Relaxed structures from a DFT study of a free-standing (101) film of 6 cation layers cut from tetragonal (P42/nmc) HfO2; indexed on a 3.6 × 3.6 × 5.2 Å cell, 1×2 cell, bare, doped with 2 Al for Hf and 1 O vacancy per 89 Å² cell

They can include metastable forms, forms that only their symmetry keeps from distorting, and reference structures, such as a clean host or a free molecule. Many lattices were held, and may come from another functional. Learned potentials proposed many of the starting structures, and made any amorphous part.

A film (2 Al, 46 Hf and 95 O atoms), relaxed in r2SCAN+rVV10:
143
Lattice="7.1306 0 0 7.1306 12.539 0 0 0 31.2" pbc="T T F"
O 0.406 0.04 6.987
O 10.233 6.173 7.159
O 3.634 0.334 7.281
O 7.079 6.475 7.387
O 9.112 10.059 7.422
O 8.7 3.543 7.47
O 12.577 9.861 7.484
O 5.236 3.53 7.598
Hf 1.622 1.307 7.937
Hf 10.847 10.912 8.015
Hf 7.336 10.87 8.08
Hf 3.37 4.502 8.209
Hf 7 4.565 8.168
Hf 9.002 7.418 8.219
Hf 5.069 1.51 8.334
Hf 5.577 7.763 8.282
O 10.757 8.294 8.732
O 7.346 8.645 8.73
O 7.081 1.941 8.904
O 3.297 2.304 8.925
O 12.629 12.095 8.875
O 5.205 5.798 8.984
O 8.963 12.155 9.09
O 8.794 5.615 9.156
O 10.899 10.571 10.004
O 6.891 4.204 10.144
O 7.176 10.714 10.17
O 3.552 4.397 10.304
O 5.507 8.01 10.356
O 5.146 1.575 10.465
O 8.966 7.825 10.465
O 1.726 1.568 10.891
Hf 12.42 11.845 10.919
Hf 10.776 8.751 10.974
Hf 7.259 8.85 11.015
Hf 6.994 2.376 11.127
Hf 5.375 5.49 11.061
Hf 8.781 12.004 11.127
Hf 3.444 2.543 11.187
Hf 9.026 5.683 11.23
O 7.113 6.383 11.639
O 10.829 6.583 11.595
O 6.944 0.215 11.685
O 9.011 10.035 11.811
O 10.701 12.515 11.811
O 5.323 3.648 12.024
O 8.909 3.812 12.039
O 12.564 10.058 11.952
O 7.297 8.577 13.053
O 10.743 8.649 13.057
O 3.542 2.231 13.241
O 7.184 2.248 13.214
O 8.975 6.118 13.332
O 5.301 5.827 13.409
O 8.766 12.1 13.417
O 12.484 12.111 13.699
Hf 7.088 6.693 13.922
Hf 8.875 9.861 13.869
Hf 10.734 6.833 14.005
Hf 12.413 9.961 13.999
Hf 3.465 0.321 14.058
Hf 8.876 3.424 14.081
Hf 5.342 3.621 14.116
Hf 7.076 0.458 14.229
O 7.188 4.516 14.416
O 10.594 10.711 14.53
O 3.463 4.43 14.606
O 5.413 8.025 14.769
O 7.153 10.598 14.76
O 1.8 1.586 15.032
O 9.103 8.135 14.959
O 5.525 1.826 15.075
O 7.182 6.602 15.974
O 3.797 0.154 16.107
O 10.846 6.597 16.063
O 5.363 4.208 16.234
O 7.154 0.228 16.309
O 8.782 3.834 16.343
O 12.357 10.08 16.368
O 8.967 10.165 16.652
Hf 3.469 4.677 16.844
Hf 5.347 7.857 16.809
Hf 8.925 7.973 16.944
Hf 7.091 4.836 17.012
Hf 7.041 10.809 17.045
Hf 5.278 1.385 17.066
Hf 1.692 1.671 17.121
Hf 10.697 10.995 17.231
O 3.59 2.522 17.263
O 7.088 8.688 17.396
O 6.967 2.501 17.595
O 8.968 6.027 17.719
O 10.773 8.631 17.745
O 5.594 6.173 17.972
O 12.489 12.068 18.056
O 9.24 12.451 18.053
O 3.632 4.656 18.942
O 7.27 4.637 19.092
O 7.467 10.602 19.059
O 1.795 2.325 19.222
O 5.131 1.875 19.297
O 8.859 8.085 19.392
O 10.675 10.778 19.359
Hf 9.002 5.884 19.74
O 5.458 8.142 19.664
Hf 6.976 2.686 19.822
O 7.103 0.536 19.991
Hf 3.526 2.915 20.045
Hf 5.456 5.97 19.974
Hf 10.681 8.829 19.979
Hf 8.778 11.929 19.99
Hf 12.374 12.208 20.14
Hf 7.177 8.97 20.397
O 3.379 0.521 20.618
O 10.702 6.665 20.627
O 7.339 6.627 20.736
O 5.397 4.039 20.772
O 9.224 4.296 21.033
O 12.898 10.493 21.059
O 8.764 10.151 21.233
O 7.234 2.563 21.859
O 11.051 8.871 21.932
O 1.451 0.017 22.079
O 3.736 2.666 22.108
O 5.333 0.334 22.232
O 5.504 6.15 22.356
O 6.789 8.523 22.406
Al 7.257 6.685 22.588
Hf 3.317 0.71 22.691
Hf 5.477 3.983 22.848
Al 8.692 10.901 22.856
Hf 9.118 3.819 22.966
O 8.941 6.979 23.025
Hf 10.889 7.093 22.975
Hf 12.495 9.856 23.073
Hf 6.994 1.045 23.161
O 7.377 4.856 23.274
O 10.41 11.259 23.368
O 3.654 4.838 23.545
O 7.094 11.131 23.634
O 1.87 1.899 23.762
O 5.841 2.38 24.056
O 11.821 8.363 24.213

A film (2 Al, 46 Hf and 95 O atoms), relaxed in r2SCAN+rVV10:
143
Lattice="7.1306 0 0 7.1306 12.539 0 0 0 31.3" pbc="T T F"
O 10.168 6.181 7.011
O 7.031 6.556 7.283
O 7.548 12.484 7.25
O 3.608 0.148 7.493
O 8.67 3.63 7.545
O 9.016 9.841 7.502
O 5.247 3.54 7.561
O 12.64 9.83 7.594
Hf 9.028 7.529 7.994
Hf 3.325 4.542 8.12
Hf 6.956 4.621 8.058
Hf 10.792 10.689 8.22
Hf 1.68 1.138 8.306
Hf 5.604 7.779 8.318
Hf 7.293 10.778 8.273
Hf 5.102 1.398 8.375
O 10.768 8.346 8.588
O 3.372 2.339 8.844
O 7.032 1.923 8.916
O 5.158 5.833 8.906
O 7.361 8.506 8.965
O 8.82 5.807 9.117
O 12.626 12.012 9.083
O 9.007 11.863 9.242
O 6.854 4.252 10.04
O 3.503 4.469 10.227
O 10.93 10.419 10.202
O 7.138 10.586 10.392
O 5.143 1.598 10.515
O 5.404 7.908 10.459
O 1.736 1.528 10.586
O 9.073 7.851 10.725
Hf 5.389 5.593 10.942
Hf 7.019 2.452 11.023
Hf 3.425 2.605 11.052
Hf 12.446 11.748 11.138
Hf 9.035 5.747 11.164
Hf 7.253 8.664 11.201
Hf 10.803 8.697 11.324
Hf 8.794 11.847 11.285
O 7.136 6.433 11.527
O 7.031 0.244 11.743
O 3.729 6.461 11.844
O 10.663 12.478 11.803
O 8.778 3.799 11.88
O 5.285 3.769 11.969
O 12.49 9.92 12.135
O 8.99 9.969 12.094
O 3.369 2.234 13.051
O 7.077 2.382 13.149
O 7.165 8.466 13.263
O 10.695 8.514 13.369
O 8.901 5.923 13.469
O 8.835 12.125 13.522
O 12.478 12.124 13.528
O 5.493 5.838 13.632
Hf 8.939 3.585 13.936
Hf 3.543 0.43 13.994
Hf 7.08 0.513 14.031
Hf 5.455 3.686 14.012
Hf 10.783 6.591 14.166
Hf 8.917 9.808 14.196
Hf 12.495 9.776 14.179
Hf 7.199 6.707 14.343
O 3.587 4.412 14.404
O 7.115 10.642 14.692
O 10.735 10.703 14.697
O 7.23 4.408 14.805
O 1.716 1.769 14.906
O 5.25 1.806 14.887
O 5.372 7.915 15.122
O 8.813 7.997 15.151
O 7.047 0.305 16.066
O 3.491 0.35 16.103
O 10.5 6.354 16.177
O 7.124 6.484 16.403
O 8.931 10.343 16.368
O 9.065 3.805 16.523
O 5.303 3.912 16.505
O 12.546 10.119 16.499
Hf 1.833 1.616 16.913
Hf 5.354 1.644 16.906
Hf 7.179 11.049 17.021
Hf 10.75 10.987 16.967
Hf 7.237 4.526 17.124
Hf 9.006 7.646 17.169
Hf 5.448 7.923 17.202
O 7.155 2.406 17.403
Hf 3.609 4.685 17.357
O 10.691 8.734 17.422
O 7.3 8.736 17.675
O 3.588 2.38 17.796
O 12.416 12.328 17.827
O 8.789 12.384 17.978
O 5.067 6.131 18.128
O 8.947 5.8 18.153
O 10.659 10.903 19.048
O 6.795 4.291 19.113
O 7.037 10.902 19.132
O 5.37 8.55 19.323
O 9.136 8.131 19.412
O 5.441 1.798 19.536
O 3.622 4.484 19.462
O 1.699 1.862 19.644
Hf 12.439 12.155 19.829
Hf 7.3 8.957 19.908
Hf 8.849 12.201 19.998
Hf 3.61 2.526 20.052
Hf 5.521 5.644 20.084
O 7.19 6.778 20.086
Hf 10.768 9.156 20.115
Hf 9.052 5.933 20.233
Hf 7.121 2.676 20.487
O 3.573 0.377 20.687
O 10.92 6.773 20.704
O 7.001 0.33 20.803
O 8.884 10.305 20.855
O 8.521 4.205 21.129
O 12.225 10.542 21.101
O 5.559 3.88 21.325
O 7.061 8.813 21.944
O 3.241 2.586 21.996
O 5.715 6.278 22.178
O 10.56 8.924 22.183
O 8.966 6.58 22.329
O 7.526 2.228 22.484
O 8.806 12.4 22.463
Al 7.057 0.39 22.66
Hf 10.982 6.971 22.781
Al 5.61 4.622 22.947
Hf 8.837 10.248 22.929
Hf 3.412 0.812 23.049
Hf 12.322 10.075 23.038
O 5.362 0.687 23.053
Hf 8.94 3.582 23.15
Hf 7.307 7.309 23.251
O 3.885 4.972 23.449
O 6.926 11.11 23.356
O 10.662 11.095 23.626
O 7.209 4.834 23.725
O 5.295 8.161 23.85
O 8.464 8.643 24.139
O 2.5 2.096 24.289

A film (2 Al, 46 Hf and 95 O atoms), relaxed in r2SCAN+rVV10:
143
Lattice="7.1306 0 0 7.1306 12.539 0 0 0 31.3" pbc="T T F"
O 0.407 0 6.989
O 10.242 6.138 7.164
O 3.63 0.294 7.292
O 7.084 6.443 7.378
O 9.113 10.024 7.427
O 8.698 3.507 7.476
O 12.582 9.827 7.483
O 5.235 3.492 7.608
Hf 1.618 1.267 7.941
Hf 10.852 10.867 8.018
Hf 7.339 10.834 8.091
Hf 3.363 4.461 8.207
Hf 6.999 4.541 8.173
Hf 9.008 7.389 8.218
Hf 5.064 1.472 8.341
Hf 5.582 7.73 8.281
O 10.762 8.265 8.728
O 7.349 8.61 8.729
O 7.079 1.897 8.914
O 3.292 2.264 8.934
O 12.631 12.056 8.879
O 5.226 5.766 8.986
O 8.947 12.121 9.101
O 8.792 5.585 9.154
O 10.891 10.538 10.007
O 6.905 4.169 10.153
O 7.172 10.67 10.184
O 3.559 4.364 10.294
O 5.508 7.984 10.353
O 5.139 1.534 10.473
O 8.97 7.795 10.463
O 1.725 1.532 10.912
Hf 12.416 11.806 10.922
Hf 10.78 8.715 10.984
Hf 7.261 8.802 11.026
Hf 6.986 2.337 11.12
Hf 5.379 5.46 11.062
Hf 8.776 11.964 11.136
Hf 3.44 2.519 11.195
Hf 9.029 5.655 11.229
O 7.114 6.364 11.635
O 10.833 6.551 11.579
O 6.938 0.176 11.696
O 9.012 9.991 11.822
O 10.698 12.47 11.826
O 5.323 3.619 12.026
O 12.544 10.023 11.957
O 8.947 3.792 12.051
O 7.274 8.547 13.066
O 10.748 8.598 13.07
O 7.203 2.219 13.202
O 3.563 2.2 13.256
O 8.974 6.112 13.324
O 5.295 5.802 13.413
O 8.754 12.056 13.426
O 12.49 12.075 13.722
Hf 7.088 6.656 13.944
Hf 8.871 9.818 13.878
Hf 10.728 6.788 14.037
Hf 12.405 9.912 13.999
Hf 3.456 0.278 14.053
Hf 8.875 3.391 14.087
Hf 5.334 3.609 14.119
Hf 7.075 0.447 14.222
O 7.189 4.493 14.377
O 10.589 10.671 14.521
O 3.453 4.421 14.618
O 5.408 7.978 14.799
O 7.146 10.543 14.779
O 1.808 1.552 15.033
O 9.094 8.101 14.973
O 5.571 1.827 15.089
O 7.212 6.559 15.999
O 3.826 0.109 16.088
O 10.819 6.567 16.105
O 5.361 4.238 16.234
O 7.182 0.208 16.316
O 8.759 3.799 16.338
O 12.335 10.032 16.37
O 8.96 10.124 16.667
Hf 5.302 7.833 16.838
Hf 3.452 4.624 16.873
Hf 8.892 7.914 16.959
Hf 7.02 10.784 16.994
Hf 5.282 1.362 17.065
Hf 1.682 1.654 17.129
Hf 7.08 4.798 17.069
O 3.6 2.5 17.207
Hf 10.698 10.975 17.245
O 7.049 8.64 17.458
O 6.953 2.497 17.607
O 8.968 5.935 17.747
O 10.737 8.612 17.779
O 5.624 6.19 18.033
O 12.497 12.052 18.039
O 9.311 12.443 18.068
O 3.705 4.629 18.994
O 7.474 10.573 18.981
O 1.822 2.4 19.17
O 7.217 4.607 19.156
O 5.119 1.845 19.323
O 8.8 7.994 19.303
O 10.773 10.763 19.418
O 5.342 8.15 19.722
Hf 8.943 5.828 19.767
O 7.166 0.523 19.892
Hf 7.003 2.637 19.867
Hf 5.364 5.927 20.019
Hf 10.541 8.811 20.009
Hf 8.792 11.861 19.976
Hf 3.519 2.868 20.14
Hf 12.386 12.261 20.142
Hf 7.124 8.902 20.194
O 3.279 0.528 20.622
O 7.286 6.659 20.739
O 10.612 6.668 20.672
O 5.394 3.986 20.889
O 9.239 4.295 21.059
O 8.789 9.988 21.067
O 6.118 10.673 21.176
O 7.509 2.442 21.826
O 11.074 8.898 21.937
O 5.35 0.579 22.028
O 8.482 12.229 22.131
O 3.637 2.624 22.203
O 5.462 6.236 22.376
O 6.9 8.744 22.424
Al 7.658 10.553 22.393
Al 7.212 6.757 22.585
Hf 3.209 0.592 22.703
Hf 5.351 4.028 22.94
Hf 8.984 3.688 22.954
Hf 10.797 7.088 23.006
O 8.867 7.033 23.062
Hf 6.954 0.949 23.191
O 7.312 4.849 23.231
Hf 12.191 9.926 23.266
O 3.552 4.862 23.544
O 10.904 11.426 23.507
O 6.709 11.264 23.718
O 1.804 1.738 23.805
O 5.886 2.411 24.01
O 11.652 8.336 24.311

A film (2 Al, 46 Hf and 95 O atoms), relaxed in r2SCAN+rVV10:
143
Lattice="7.1306 0 0 7.1306 12.539 0 0 0 31.1" pbc="T T F"
O 10.267 6.262 6.998
O 7.547 12.526 7.143
O 3.641 0.246 7.286
O 7.052 6.538 7.319
O 5.234 3.603 7.473
O 8.732 3.673 7.462
O 9.115 9.84 7.458
O 12.587 9.8 7.577
Hf 9.058 7.525 7.965
Hf 3.377 4.573 8.118
Hf 6.984 4.574 8.059
Hf 7.335 10.807 8.136
Hf 10.824 10.901 8.099
Hf 1.657 1.273 8.174
Hf 5.117 1.487 8.241
Hf 5.609 7.753 8.334
O 7.032 2.106 8.715
O 3.383 2.351 8.754
O 5.178 5.796 8.924
O 10.738 8.186 8.877
O 7.377 8.561 8.894
O 12.599 12.088 8.933
O 8.883 5.822 9.092
O 9.064 11.963 9.079
O 6.971 4.319 10.055
O 10.944 10.507 10.082
O 3.507 4.4 10.219
O 7.171 10.713 10.208
O 1.689 1.602 10.426
O 5.203 1.684 10.363
O 5.521 7.849 10.473
O 8.958 7.8 10.815
Hf 3.434 2.509 11.043
Hf 7.022 2.481 11.027
Hf 5.376 5.558 10.978
Hf 10.777 8.7 11.044
Hf 12.428 11.84 11.013
Hf 9.001 5.672 11.137
Hf 7.254 8.856 11.09
Hf 8.797 11.965 11.143
O 3.529 0.177 11.571
O 7.016 0.303 11.593
O 3.689 6.457 11.74
O 7.12 6.248 11.79
O 5.323 3.721 11.926
O 8.817 3.726 11.907
O 8.987 10.07 11.898
O 12.573 9.999 11.953
O 3.511 2.299 13.08
O 7.076 2.323 13.115
O 7.256 8.54 13.131
O 10.738 8.612 13.118
O 8.837 12.21 13.33
O 12.44 12.182 13.353
O 8.989 5.796 13.495
O 5.344 5.768 13.572
Hf 3.534 0.433 14.008
Hf 7.045 0.463 14.03
Hf 5.355 3.56 13.977
Hf 8.896 3.561 13.983
Hf 7.137 6.672 13.969
Hf 10.761 6.778 14.025
Hf 8.891 9.845 13.994
Hf 12.43 9.9 14.021
O 7.113 10.742 14.519
O 10.651 10.791 14.454
O 3.562 4.254 14.723
O 7.123 4.365 14.679
O 1.753 1.659 14.835
O 5.317 1.746 14.941
O 5.361 8.045 14.86
O 9.029 7.97 14.889
O 7.083 6.559 16.03
O 3.62 0.271 16.072
O 7.02 0.282 16.082
O 3.803 6.471 16.071
O 8.92 10.225 16.246
O 12.412 10.256 16.292
O 8.869 3.717 16.386
O 5.357 3.734 16.631
Hf 1.764 1.525 16.839
Hf 3.501 4.631 16.898
Hf 8.843 7.861 16.904
Hf 7.124 4.736 16.966
Hf 5.337 7.793 16.956
Hf 7.111 10.948 16.976
Hf 10.655 10.984 17.021
Hf 5.345 1.529 17.086
O 7.119 8.794 17.256
O 10.63 8.689 17.461
O 8.953 5.979 17.634
O 3.451 2.219 17.701
O 7.225 2.197 17.751
O 8.905 12.289 17.819
O 5.58 5.999 17.991
O 12.469 12.195 18.102
O 3.273 4.414 18.918
O 7.461 4.457 18.974
O 7.395 10.719 19.006
O 10.463 10.74 19.046
O 5.388 8.47 19.064
O 8.762 7.987 19.222
O 5.33 2.118 19.279
Hf 9.011 5.783 19.748
O 1.781 1.564 19.81
Al 5.407 5.98 19.759
Hf 10.602 8.791 19.774
Hf 3.52 2.684 19.878
Hf 7.16 2.681 19.878
O 10.908 6.694 19.925
Hf 8.909 11.922 19.855
Al 12.457 12.003 19.903
Hf 7.049 8.978 20.018
O 6.951 6.67 20.496
O 3.843 0.245 20.633
O 6.788 0.311 20.594
O 5.308 4.397 20.628
O 12.595 10.478 20.838
O 8.935 3.891 20.883
O 8.903 9.921 20.871
O 9.177 6.322 21.813
O 11.014 8.614 21.778
O 3.825 2.618 22.039
O 6.785 2.607 22.017
O 8.818 12.147 21.979
O 6.904 8.763 22.093
Hf 5.358 4.159 22.55
Hf 3.438 0.579 22.596
Hf 7.115 0.622 22.58
O 5.408 6.217 22.608
Hf 7.413 6.828 22.576
Hf 9.044 3.686 22.822
Hf 8.73 10.056 22.834
Hf 12.338 9.945 22.865
Hf 10.759 7.131 23.097
O 5.274 0.522 23.318
O 7.371 4.803 23.316
O 10.582 10.974 23.277
O 1.757 1.706 23.411
O 7.021 11.011 23.389
O 3.503 4.779 23.496
O 8.881 8.097 23.634
O 11.908 8.433 24.102

A film (2 Al, 46 Hf and 95 O atoms), relaxed in r2SCAN+rVV10:
143
Lattice="7.1306 0 0 7.1306 12.539 0 0 0 30.9" pbc="T T F"
O 0.409 0.102 6.993
O 10.317 6.353 6.993
O 3.705 0.275 7.141
O 7.053 6.536 7.182
O 8.777 3.651 7.337
O 9.104 9.928 7.34
O 5.268 3.638 7.353
O 12.608 9.899 7.365
Hf 7.036 4.616 7.946
Hf 10.842 10.915 7.933
Hf 1.674 1.359 8.021
Hf 3.431 4.615 7.986
Hf 9.066 7.598 8.035
Hf 7.323 10.891 7.968
Hf 5.158 1.508 8.095
Hf 5.593 7.774 8.119
O 7.059 2.157 8.633
O 3.439 2.357 8.654
O 10.813 8.39 8.656
O 7.314 8.629 8.671
O 5.188 5.849 8.815
O 12.67 12.127 8.8
O 8.832 5.757 8.945
O 9.066 12.048 8.92
O 10.945 10.619 9.945
O 6.938 4.354 9.954
O 3.532 4.437 10.081
O 7.218 10.73 10.053
O 1.726 1.638 10.319
O 5.241 1.666 10.265
O 5.514 7.917 10.291
O 9.011 7.881 10.347
Hf 3.48 2.548 10.898
Hf 7.056 2.513 10.882
Hf 5.394 5.613 10.874
Hf 10.813 8.787 10.866
Hf 7.271 8.857 10.89
Hf 12.475 11.897 10.86
Hf 9.011 5.687 10.981
Hf 8.862 11.976 10.962
O 3.568 0.202 11.486
O 7.085 0.296 11.493
O 7.174 6.421 11.541
O 10.785 6.541 11.536
O 9.053 10.065 11.716
O 5.307 3.747 11.793
O 8.813 3.78 11.75
O 12.598 10.031 11.781
O 3.47 2.343 12.946
O 7.329 8.599 12.936
O 10.778 8.643 12.947
O 7.085 2.355 12.971
O 8.887 12.167 13.216
O 12.477 12.18 13.222
O 5.388 5.863 13.274
O 8.987 5.861 13.291
Hf 3.576 0.467 13.833
Hf 7.098 0.481 13.844
Hf 5.369 3.595 13.84
Hf 8.916 3.601 13.829
Hf 7.158 6.747 13.802
Hf 10.775 6.792 13.838
Hf 8.944 9.887 13.813
Hf 12.481 9.929 13.841
O 7.157 10.745 14.391
O 10.716 10.784 14.367
O 3.583 4.401 14.479
O 7.127 4.44 14.478
O 1.731 1.683 14.67
O 5.28 1.772 14.746
O 9.066 8.001 14.714
O 5.455 8.07 14.67
O 3.612 0.303 15.899
O 6.973 0.309 15.905
O 3.858 6.536 15.882
O 7.134 6.603 15.86
O 8.913 3.789 16.147
O 8.957 10.213 16.097
O 12.493 10.214 16.172
O 5.351 3.791 16.357
Hf 1.731 1.565 16.67
Hf 3.527 4.701 16.725
Hf 8.95 7.903 16.732
Hf 7.137 4.756 16.768
Hf 5.418 7.834 16.773
Hf 7.182 10.979 16.787
Hf 10.723 11.005 16.808
Hf 5.319 1.554 16.892
O 7.22 8.782 17.236
O 10.723 8.722 17.291
O 3.428 2.261 17.499
O 7.187 2.327 17.49
O 9.036 6.026 17.459
O 8.828 12.322 17.61
O 5.598 6.005 17.795
O 12.395 12.24 17.912
O 3.352 4.44 18.75
O 7.551 4.509 18.743
O 7.31 10.784 18.845
O 10.379 10.78 18.808
O 5.457 8.419 18.915
O 5.315 2.158 19.064
O 8.917 8.013 19.079
O 1.688 1.604 19.558
Hf 9.108 5.823 19.578
Al 5.474 6.042 19.571
Hf 10.757 8.9 19.636
Hf 3.463 2.657 19.67
Hf 7.103 2.803 19.68
Hf 7.205 8.942 19.714
Hf 8.849 11.967 19.661
Al 12.385 12.023 19.709
O 3.849 6.719 19.816
O 7.057 6.689 20.268
O 3.784 0.343 20.405
O 6.716 0.266 20.449
O 5.501 4.434 20.413
O 12.313 10.464 20.597
O 8.955 3.904 20.674
O 8.893 10.001 20.662
O 10.914 8.628 21.648
O 9.197 6.266 21.688
O 6.788 2.629 21.812
O 3.848 2.682 21.806
O 6.892 8.8 21.801
O 8.808 12.208 21.793
Hf 5.401 4.192 22.341
Hf 3.425 0.637 22.405
Hf 7.091 0.661 22.389
O 5.414 6.263 22.362
Hf 7.415 6.876 22.361
Hf 9.078 3.768 22.62
Hf 12.308 9.951 22.643
Hf 8.721 10.089 22.617
Hf 10.762 7.123 22.94
O 5.255 0.592 23.143
O 7.364 4.834 23.12
O 6.984 11.028 23.143
O 10.571 11.016 23.078
O 1.786 1.785 23.205
O 3.559 4.809 23.334
O 8.84 8.127 23.427
O 4.803 8.442 23.907

A film (2 Al, 46 Hf and 95 O atoms), relaxed in r2SCAN+rVV10:
143
Lattice="7.1306 0 0 7.1306 12.539 0 0 0 30.9" pbc="T T F"
O 7.581 12.532 7.025
O 10.255 6.238 7.17
O 3.654 0.291 7.342
O 7.056 6.529 7.33
O 8.701 3.571 7.492
O 12.607 9.874 7.509
O 9.113 9.959 7.493
O 5.239 3.535 7.616
Hf 1.645 1.264 7.991
Hf 6.998 4.641 8.138
Hf 7.341 10.852 8.146
Hf 10.859 10.864 8.083
Hf 3.349 4.535 8.176
Hf 9.042 7.534 8.213
Hf 5.592 7.773 8.287
Hf 5.087 1.5 8.367
O 10.799 8.356 8.744
O 7.332 8.635 8.8
O 7.097 1.902 8.925
O 3.31 2.302 8.933
O 12.658 12.076 8.931
O 5.225 5.826 8.973
O 8.755 5.692 9.122
O 8.982 12.109 9.133
O 6.877 4.23 10.113
O 10.913 10.571 10.072
O 7.207 10.697 10.243
O 3.51 4.453 10.252
O 5.504 7.974 10.404
O 5.163 1.582 10.496
O 9.016 7.861 10.474
O 1.738 1.541 10.893
Hf 5.395 5.567 11.049
Hf 12.458 11.826 10.978
Hf 7.034 2.428 11.091
Hf 3.443 2.597 11.135
Hf 7.272 8.808 11.077
Hf 10.81 8.756 11.067
Hf 9.029 5.705 11.187
Hf 8.824 11.97 11.192
O 7.152 6.429 11.617
O 10.82 6.575 11.651
O 6.979 0.201 11.782
O 10.738 12.495 11.846
O 9.044 10.008 11.902
O 5.252 3.724 11.974
O 8.828 3.814 11.963
O 12.575 10.024 11.993
O 7.309 8.543 13.102
O 10.793 8.621 13.142
O 3.473 2.278 13.168
O 7.039 2.346 13.176
O 5.38 5.85 13.426
O 8.979 5.995 13.366
O 8.83 12.113 13.46
O 12.49 12.039 13.734
Hf 3.531 0.406 14.04
Hf 5.362 3.626 14.049
Hf 7.16 6.7 14.026
Hf 8.929 9.799 13.975
Hf 7.107 0.506 14.075
Hf 8.918 3.564 14.053
Hf 10.742 6.759 14.063
Hf 12.457 9.911 14.068
O 3.542 4.473 14.561
O 7.166 4.502 14.555
O 10.637 10.675 14.696
O 5.46 7.947 14.846
O 7.198 10.536 14.756
O 5.272 1.723 14.922
O 1.68 1.752 14.93
O 9.088 8.054 14.992
O 3.342 0.263 16.109
O 7.177 0.252 16.122
O 7.351 6.572 16.081
O 10.751 6.55 16.107
O 5.361 3.95 16.284
O 8.908 3.904 16.372
O 12.454 10.056 16.369
O 8.952 10.022 16.681
Hf 5.305 1.571 16.947
Hf 5.417 7.824 16.864
Hf 1.743 1.513 17.029
Hf 3.556 4.702 16.988
Hf 7.122 4.721 16.994
Hf 7.142 10.926 16.989
Hf 10.722 10.973 17.015
Hf 8.969 7.83 17.106
O 7.041 2.428 17.515
O 3.57 2.461 17.475
O 10.871 8.512 17.737
O 7.09 8.605 17.668
O 12.357 12.271 17.729
O 5.544 6.057 17.813
O 9.055 5.948 18.093
O 8.812 12.238 18.071
O 3.971 4.51 18.976
O 7.062 4.489 19.019
O 6.72 10.749 18.968
O 10.89 10.722 19.044
O 1.759 2.098 19.142
O 5.278 1.676 19.343
O 8.953 8.377 19.272
O 5.476 7.851 19.756
Hf 12.346 12.03 19.84
Hf 7.055 2.599 19.857
Hf 3.526 2.726 19.854
Hf 5.524 5.691 19.859
Al 9.023 5.761 19.901
Hf 10.817 8.865 19.908
Hf 7.182 9.041 19.922
Al 8.825 12.242 19.867
O 7.223 0.378 20.441
O 3.238 0.4 20.494
O 10.485 6.621 20.591
O 7.536 6.477 20.658
O 8.711 10.614 20.655
O 5.526 3.759 20.804
O 9.178 4.204 20.781
O 12.459 10.105 20.898
O 7.492 2.455 21.897
O 3.628 2.568 21.868
O 12.344 12.419 21.929
O 5.415 5.913 21.976
O 7.454 8.814 22.034
O 10.405 8.882 22.014
Hf 6.919 0.615 22.618
Hf 7.134 6.852 22.627
Hf 10.82 6.867 22.621
Hf 8.848 10.357 22.593
O 8.816 12.404 22.588
Hf 3.484 0.756 22.759
Hf 9.052 3.673 22.825
Hf 5.423 3.762 22.783
Hf 12.358 9.988 22.855
O 7.23 4.686 23.312
O 3.669 4.759 23.338
O 8.977 6.805 23.35
O 5.337 7.991 23.442
O 6.925 11.006 23.395
O 10.717 11.018 23.463
O 5.498 1.836 23.572
O 2.287 2.051 23.875
